Relaxed structures from a DFT study of Mn on In's site at the coherent twin boundary on (111) in InAs (F-43m)

They can include metastable forms and reference structures, such as a clean host or a free molecule. Learned potentials proposed many of the starting structures, and made any amorphous part.

A guest at one site (As120In119Mn, charge -1, net moment 5 μB), relaxed in r2SCAN:
240
Lattice="12.9594 -7.4821 0 0 14.9643 0 0 0 35.287" pbc="T T T"
As 0 0.002 2.531
As 6.481 -3.74 2.632
As 10.809 -3.748 2.625
As 4.308 -0.003 2.625
As 8.64 0.001 2.635
As 2.151 3.734 2.626
As 6.479 3.742 2.632
As 10.802 3.754 2.625
As 0 7.485 2.632
As 4.32 7.483 2.635
As 8.651 7.48 2.625
As 2.158 11.237 2.624
In 8.647 -4.99 3.498
In 10.802 -1.256 3.5
In 2.117 -1.22 3.493
In 6.47 -1.241 3.499
In 0 2.446 3.494
In 4.313 2.491 3.499
In 8.649 2.502 3.499
In 2.159 6.226 3.499
In 6.49 6.241 3.5
In 10.843 6.262 3.493
In 0.001 9.987 3.498
In 4.312 9.985 3.499
As 2.161 -1.246 6.149
As 0.001 2.496 6.15
As 10.8 6.237 6.15
As 8.642 -4.987 6.152
As 6.48 -1.245 6.152
As 10.801 -1.245 6.152
As 4.319 2.494 6.152
As 8.64 2.497 6.152
As 2.16 6.237 6.152
As 6.481 6.237 6.153
As 0.001 9.98 6.151
As 4.321 9.979 6.151
In 10.804 -6.235 7.036
In 4.318 -2.49 7.034
In 8.641 -2.493 7.034
In 2.157 1.246 7.035
In 6.48 1.25 7.034
In 10.802 1.25 7.033
In 0.001 4.987 7.035
In 4.321 4.989 7.034
In 8.644 4.992 7.035
In 2.16 8.732 7.033
In 6.482 8.732 7.034
In 0.001 12.477 7.035
As 10.8 -6.234 9.697
As 4.321 -2.493 9.695
As 8.64 -2.493 9.695
As 2.161 1.249 9.697
As 6.48 1.248 9.695
As 10.8 1.248 9.695
As 0.001 4.989 9.696
As 4.32 4.989 9.695
As 8.64 4.989 9.696
As 2.16 8.731 9.695
As 6.48 8.73 9.695
As 0.001 12.471 9.697
In 8.64 -4.987 10.575
In 2.16 -1.246 10.574
In 6.48 -1.246 10.574
In 10.8 -1.246 10.575
In 0 2.495 10.575
In 4.32 2.495 10.575
In 8.64 2.495 10.575
In 2.16 6.236 10.574
In 6.48 6.236 10.575
In 10.8 6.236 10.575
In 0 9.977 10.575
In 4.32 9.977 10.574
As 8.641 -4.987 13.224
As 2.161 -1.246 13.223
As 6.481 -1.246 13.223
As 10.8 -1.246 13.223
As 0.001 2.495 13.224
As 4.321 2.495 13.224
As 8.641 2.494 13.224
As 2.161 6.236 13.223
As 6.481 6.236 13.224
As 10.801 6.236 13.224
As 0.001 9.977 13.224
As 4.321 9.977 13.223
In 6.48 -3.74 14.105
In 10.8 -3.74 14.105
In 0.001 0.001 14.105
In 4.321 0 14.105
In 8.64 0 14.106
In 2.161 3.742 14.105
In 6.481 3.742 14.105
In 10.8 3.742 14.105
In 0.001 7.482 14.105
In 4.321 7.483 14.106
In 8.64 7.482 14.105
In 2.161 11.224 14.104
As 6.48 -3.741 16.752
As 10.8 -3.741 16.753
As 0.001 0 16.753
As 4.321 0 16.753
As 8.64 0 16.753
As 2.161 3.741 16.753
As 6.48 3.741 16.753
As 10.8 3.741 16.753
As 0.001 7.482 16.753
As 4.32 7.482 16.753
As 8.64 7.482 16.753
As 2.161 11.223 16.752
In 10.8 -6.235 17.636
In 4.32 -2.495 17.636
In 8.64 -2.494 17.637
In 2.16 1.247 17.636
In 6.48 1.247 17.637
In 10.8 1.247 17.637
In 0 4.988 17.637
In 4.32 4.988 17.637
In 8.64 4.988 17.637
In 2.16 8.729 17.637
In 6.48 8.729 17.637
In 0 12.47 17.636
As 10.8 -6.236 20.282
As 4.32 -2.495 20.282
As 8.64 -2.495 20.282
As 2.16 1.246 20.281
As 6.48 1.246 20.283
As 10.8 1.246 20.282
As 0 4.987 20.282
As 4.32 4.987 20.282
As 8.64 4.987 20.283
As 2.16 8.728 20.282
As 6.48 8.728 20.282
As 0 12.469 20.281
In 8.64 -4.989 21.168
In 2.16 -1.248 21.167
In 6.479 -1.248 21.168
In 10.799 -1.248 21.168
In 0 2.493 21.167
In 4.319 2.493 21.169
In 8.64 2.493 21.168
In 2.16 6.234 21.168
In 6.479 6.234 21.168
In 10.8 6.234 21.167
In 0 9.975 21.168
In 4.32 9.975 21.167
As 6.479 -1.249 23.81
As 10.799 -1.249 23.81
As 0 2.492 23.809
As 4.32 2.492 23.81
As 8.64 2.492 23.81
As 2.16 6.233 23.81
As 6.48 6.234 23.81
As 10.8 6.234 23.809
As 0 9.975 23.81
As 4.32 9.974 23.809
As 8.64 9.974 23.81
As 2.159 13.716 23.808
In 10.8 -3.744 24.704
In 4.319 -0.002 24.704
In 8.639 -0.002 24.703
In 2.159 3.739 24.704
In 6.479 3.739 24.703
In 10.799 3.74 24.704
In -0.001 7.48 24.702
In 4.319 7.48 24.703
In 8.64 7.48 24.704
In 2.159 11.222 24.703
In 6.479 11.221 24.702
In 0 14.962 24.705
As 10.801 -3.745 27.353
As 4.317 -0.002 27.353
As 8.64 -0.002 27.353
As 2.158 3.737 27.353
As 6.48 3.74 27.353
As 10.8 3.742 27.353
As 0 7.48 27.352
As 4.319 7.48 27.353
As 8.642 7.48 27.353
As 2.159 11.224 27.352
As 6.479 11.222 27.352
As -0.001 14.963 27.353
In 8.64 -4.99 28.241
In 10.8 -1.25 28.24
In 6.478 -1.248 28.239
In 4.32 2.492 28.241
In 8.641 2.494 28.24
In 2.16 6.231 28.24
In 6.481 6.234 28.24
In 0 9.975 28.241
In 4.318 9.976 28.239
In 0 2.49 28.251
In 10.801 6.235 28.251
In 2.158 13.717 28.251
As 8.643 -4.991 30.879
As 10.8 -1.252 30.88
As 2.149 -1.242 30.886
As 6.475 -1.246 30.879
As -0.001 2.48 30.886
As 4.315 2.491 30.879
As 8.642 2.496 30.879
As 2.158 6.229 30.879
As 6.483 6.235 30.88
As 10.809 6.241 30.886
As -0.001 9.98 30.878
As 4.316 9.978 30.878
In 10.795 -6.234 31.809
In 4.309 -2.488 31.765
In 8.635 -2.496 31.76
In 2.163 1.249 31.809
In 10.803 1.244 31.76
In 6.48 1.251 31.761
In 0 4.974 31.766
In 4.324 4.985 31.761
In 8.651 4.994 31.766
In 2.156 8.725 31.76
In 6.479 8.733 31.76
In -0.001 12.465 31.808
As 10.882 -6.284 34.434
As 4.307 -2.486 34.406
As 8.641 -2.496 34.403
As 2.075 1.198 34.433
As 6.477 1.247 34.403
As 10.801 1.25 34.403
As 0 4.973 34.407
As 4.317 4.986 34.403
As 8.651 4.996 34.407
As 2.159 8.732 34.402
As 6.482 8.729 34.402
As -0.001 12.568 34.432
In 10.794 -3.789 35.255
In 6.47 -3.735 35.268
Mn 0 0 35.276
In 4.281 0.029 35.255
In 8.64 0.001 35.273
In 2.166 3.692 35.256
In 6.489 3.747 35.268
In 10.844 3.761 35.255
In 0 7.47 35.268
In 4.32 7.482 35.273
In 8.678 7.512 35.255
In 2.115 11.243 35.254
